Relaxed structures from a DFT study of SiH(CH3)2 adsorbed on Pt(111)

They can include metastable forms and reference structures, such as a clean host or a free molecule. Learned potentials proposed many of the starting structures, and made any amorphous part.

A slab (C2H7Pt76Si), relaxed in rev-vdW-DF2 with the first 38 atoms held:
86
Lattice="12.1874 0 0 -6.0937 10.5546 0 0 0 25" pbc="T T F"
Pt 0 0 6
Pt 4.811 0.555 6
Pt 9.622 1.111 6
Pt 2.245 1.667 6
Pt 7.056 2.222 6
Pt -0.321 2.777 6
Pt 4.49 3.333 6
Pt 9.301 3.889 6
Pt 1.924 4.444 6
Pt 6.735 5 6
Pt -0.641 5.555 6
Pt 4.169 6.111 6
Pt -3.207 6.666 6
Pt 1.604 7.222 6
Pt 6.414 7.777 6
Pt -0.962 8.333 6
Pt 3.849 8.888 6
Pt -3.528 9.444 6
Pt 1.283 9.999 6
Pt 3.207 0.37 8.283
Pt 8.018 0.926 8.283
Pt 0.641 1.481 8.283
Pt 5.452 2.037 8.283
Pt 10.263 2.592 8.283
Pt 2.886 3.148 8.283
Pt 7.697 3.703 8.283
Pt 0.321 4.259 8.283
Pt 5.132 4.814 8.283
Pt -2.245 5.37 8.283
Pt 2.566 5.925 8.283
Pt 7.377 6.481 8.283
Pt 0 7.036 8.283
Pt 4.811 7.592 8.283
Pt -2.566 8.147 8.283
Pt 2.245 8.703 8.283
Pt -5.132 9.258 8.283
Pt -0.321 9.814 8.283
Pt 4.49 10.369 8.283
Pt 1.609 0.181 10.544
Pt 11.226 1.293 10.541
Pt 8.655 2.403 10.542
Pt 1.291 2.954 10.54
Pt 6.096 3.515 10.543
Pt -1.28 4.071 10.54
Pt 3.534 4.619 10.541
Pt 8.342 5.184 10.542
Pt 0.966 5.735 10.541
Pt 5.777 6.294 10.542
Pt -1.599 6.855 10.542
Pt 3.209 7.402 10.541
Pt -4.16 7.965 10.543
Pt 0.643 8.515 10.543
Pt 5.454 9.071 10.541
Pt 2.882 10.183 10.54
Pt 6.4 0.738 10.566
Pt 3.862 1.835 10.566
Pt -1.914 9.64 10.564
Pt 0.007 0.007 12.835
Pt 9.63 1.118 12.834
Pt 2.249 1.677 12.833
Pt 7.066 2.23 12.838
Pt -0.316 2.785 12.833
Pt 4.498 3.344 12.836
Pt 9.31 3.895 12.835
Pt 1.933 4.45 12.834
Pt 6.744 5.005 12.837
Pt -0.633 5.559 12.835
Pt 4.178 6.119 12.834
Pt -3.2 6.671 12.836
Pt 1.611 7.226 12.835
Pt 6.421 7.784 12.833
Pt -0.956 8.334 12.838
Pt 3.859 8.893 12.833
Pt -3.52 9.445 12.84
Pt 1.296 10.004 12.831
Pt 4.817 0.56 13.004
Si 4.735 0.415 15.358
H 2.723 1.864 15.733
H -2.065 9.684 15.692
H 0.957 10.071 15.712
H 7.019 1.291 15.885
H 4.227 2.815 15.857
C 6.464 0.365 16.097
C 3.762 1.845 16.096
H 6.377 0.253 17.192
H 3.744 1.73 17.194

A slab (C2H7Pt76Si), relaxed in rev-vdW-DF2 with the first 38 atoms held:
86
Lattice="12.1874 0 0 -6.0937 10.5546 0 0 0 25" pbc="T T F"
Pt 0 0 6
Pt 4.811 0.555 6
Pt 9.622 1.111 6
Pt 2.245 1.667 6
Pt 7.056 2.222 6
Pt -0.321 2.777 6
Pt 4.49 3.333 6
Pt 9.301 3.889 6
Pt 1.924 4.444 6
Pt 6.735 5 6
Pt -0.641 5.555 6
Pt 4.169 6.111 6
Pt -3.207 6.666 6
Pt 1.604 7.222 6
Pt 6.414 7.777 6
Pt -0.962 8.333 6
Pt 3.849 8.888 6
Pt -3.528 9.444 6
Pt 1.283 9.999 6
Pt 3.207 0.37 8.283
Pt 8.018 0.926 8.283
Pt 0.641 1.481 8.283
Pt 5.452 2.037 8.283
Pt 10.263 2.592 8.283
Pt 2.886 3.148 8.283
Pt 7.697 3.703 8.283
Pt 0.321 4.259 8.283
Pt 5.132 4.814 8.283
Pt -2.245 5.37 8.283
Pt 2.566 5.925 8.283
Pt 7.377 6.481 8.283
Pt 0 7.036 8.283
Pt 4.811 7.592 8.283
Pt -2.566 8.147 8.283
Pt 2.245 8.703 8.283
Pt -5.132 9.258 8.283
Pt -0.321 9.814 8.283
Pt 4.49 10.369 8.283
Pt 1.6 0.179 10.534
Pt 11.223 1.29 10.534
Pt 3.862 1.839 10.537
Pt 8.661 2.397 10.536
Pt 1.288 2.959 10.536
Pt 6.101 3.507 10.537
Pt -1.284 4.076 10.536
Pt 3.536 4.626 10.536
Pt 8.336 5.186 10.535
Pt 0.968 5.744 10.53
Pt -1.607 6.858 10.538
Pt -1.925 9.625 10.54
Pt 6.439 0.716 10.566
Pt 5.774 6.3 10.552
Pt 3.22 7.417 10.569
Pt -4.196 7.963 10.556
Pt 0.649 8.527 10.559
Pt 5.431 9.067 10.586
Pt 2.894 10.157 10.596
Pt 0.033 0.043 12.824
Pt 4.822 0.561 12.843
Pt 9.638 1.162 12.816
Pt 2.261 1.676 12.828
Pt 7.056 2.232 12.84
Pt -0.312 2.797 12.828
Pt 4.5 3.32 12.834
Pt 9.3 3.91 12.83
Pt 1.927 4.439 12.83
Pt 6.742 4.996 12.832
Pt -0.647 5.561 12.828
Pt 4.165 6.061 12.826
Pt -3.207 6.672 12.83
Pt 1.588 7.192 12.811
Pt -0.968 8.335 12.838
Pt -3.51 9.456 12.834
Pt 6.448 7.783 12.912
Pt 1.259 10.02 12.985
Pt 3.857 8.905 13.056
H 5.15 8.202 14.028
Si 2.482 9.464 14.893
H 9.56 1.162 15.482
H 1.512 7.199 15.465
C 9.168 0.288 16.024
C 1.879 8.081 16.013
H 1.061 8.462 16.646
H 8.329 0.619 16.66
H 2.707 7.765 16.669
H 3.871 10.451 16.679
